Relaxed structures: β-In0.25Ga1.75O3/β-Al0.75In0.5Ga0.75O3 on β-Al0.25In0.25Ga1.5O3(010)

Each layer is strained to the substrate's lattice, and an alloy is one ordered cell. In a superlattice, the layers' middles were held while the interfaces relaxed.

A superlattice of the two layers (Al11Ga35In10O84), relaxed in r2SCAN:
140
Lattice="5.838 0 0 -2.8594 12.0453 0 0 0 21.6777" pbc="T T T"
O 0.145 6.026 0.025
Ga -1.41 10.962 0.028
Al 4.358 1 0.058
O 0.127 1.785 0.081
O 2.778 1.893 0.053
O 0.212 10.024 0.054
O 2.772 10.163 0.077
O -1.262 8.084 1.394
O 1.487 3.743 1.544
Ga 0.061 4.935 1.524
Ga 2.974 7.231 1.493
O 1.448 8.281 1.467
O -1.362 11.996 1.547
O 4.335 0.064 1.571
Al 1.321 1.782 1.583
O 4.371 3.988 1.552
Al 1.609 10.246 1.575
Al 4.364 1.004 3.1
O 0.154 1.766 3.105
O 2.761 1.877 3.082
In 2.976 4.058 3.087
O 0.156 5.866 3.117
O 2.926 6.231 3.065
In 0.007 7.992 3.058
O 0.267 10.152 3.098
O 2.768 10.212 3.1
Ga -1.405 11.014 3.097
O 4.352 0.109 4.647
Al 1.296 1.763 4.647
O 1.477 3.7 4.647
O 4.337 3.929 4.647
Ga 0.033 4.852 4.647
Ga 2.955 7.192 4.647
O -1.352 8.135 4.647
O 1.5 8.329 4.647
Al 1.644 10.308 4.647
O -1.369 11.998 4.647
Al 4.365 1.007 6.196
O 0.152 1.773 6.196
O 2.757 1.862 6.196
In 2.968 4.017 6.196
O 0.123 5.855 6.196
O 2.882 6.183 6.196
In 0.024 8.005 6.196
O 0.274 10.169 6.196
O 2.765 10.249 6.196
Ga -1.398 11.018 6.196
O 4.343 0.082 7.728
Al 1.311 1.77 7.723
O 1.489 3.709 7.747
O 4.335 3.943 7.745
Ga 0.04 4.852 7.743
Ga 2.954 7.205 7.749
Al 1.635 10.276 7.732
O -1.347 8.144 7.762
O 1.484 8.319 7.755
O -1.371 11.994 7.752
O 0.118 1.786 9.223
Al 4.349 0.995 9.254
O 2.77 1.889 9.253
In 2.988 4.069 9.305
O 0.141 5.871 9.272
O 2.924 6.24 9.328
In -0.001 7.986 9.345
O 0.263 10.137 9.291
O 2.763 10.181 9.284
Ga -1.414 10.986 9.285
O 4.334 0.041 10.766
Ga 1.284 1.797 10.798
O 1.504 3.816 10.845
O 4.376 3.98 10.85
Al 1.604 10.229 10.81
O -1.37 11.95 10.848
Ga 0.047 4.958 10.872
Ga 2.969 7.235 10.899
O 1.44 8.278 10.933
O -1.271 8.094 11.006
O 0.208 10.022 12.346
O 2.756 10.158 12.324
Ga 4.339 0.988 12.353
O 0.129 1.849 12.375
O 2.729 1.926 12.402
In 3.011 4.076 12.406
O 0.131 6.04 12.375
O 2.915 6.208 12.42
Ga 0.005 8.025 12.442
Ga -1.42 10.941 12.381
O 4.311 0.019 13.931
Ga 1.304 1.806 13.928
O 1.505 3.865 13.943
O 4.403 4.033 13.944
Ga 0.065 5.034 13.935
Ga 2.993 7.242 13.943
O 1.381 8.185 13.932
Ga 1.604 10.169 13.916
O -1.395 11.923 13.941
O -1.208 8.064 13.956
Ga 4.34 1.005 15.487
O 0.133 1.853 15.487
O 2.731 1.947 15.487
In 3.016 4.122 15.487
O 0.134 6.04 15.487
O 2.945 6.253 15.487
Ga -0.018 7.988 15.487
O 0.185 9.972 15.487
O 2.797 10.054 15.487
Ga -1.422 10.931 15.487
O 4.312 0.005 17.035
Ga 1.31 1.818 17.035
O 1.511 3.869 17.035
O 4.398 4.027 17.035
Ga 0.061 5.03 17.035
Ga 2.989 7.252 17.035
O -1.205 8.051 17.035
O 1.369 8.166 17.035
Ga 1.59 10.139 17.035
O -1.389 11.93 17.035
Ga 4.337 0.994 18.608
O 0.136 1.838 18.597
O 2.731 1.94 18.585
In 3.015 4.101 18.586
O 0.143 6.043 18.588
O 2.943 6.243 18.577
Ga -0.012 8.001 18.576
O 0.189 9.984 18.598
O 2.786 10.085 18.606
Ga -1.42 10.941 18.586
O 1.5 3.839 20.144
O 4.406 4.023 20.13
Ga 0.066 5.032 20.136
Ga 2.995 7.235 20.126
O -1.202 8.053 20.114
O 1.389 8.192 20.144
O -1.377 11.928 20.137
O 4.324 0.069 20.213
Ga 1.283 1.798 20.177
Ga 1.606 10.194 20.175
Ga 0.013 8.021 21.631
In 3.012 4.058 21.672
O 2.92 6.197 21.65
